Relaxed crystal structures

NaAuBe2As2 (P-3m1), relaxed in HSEsol:
{"group": "P-3m1", "cell": {"a": 3.806, "c": 8.085}, "sites": [["Na", "1a", 0, 0, 0], ["Au", "1b", 0, 0, 0.5], ["Be", "2d", "1/3", "2/3", 0.6883], ["As", "2d", "1/3", "2/3", 0.2626]]}

NaBeAs (F-43m), relaxed in HSEsol:
{"group": "F-43m", "cell": {"a": 5.763}, "sites": [["Na", "4b", 0.5, 0.5, 0.5], ["Be", "4c", 0.25, 0.25, 0.25], ["As", "4a", 0, 0, 0]]}
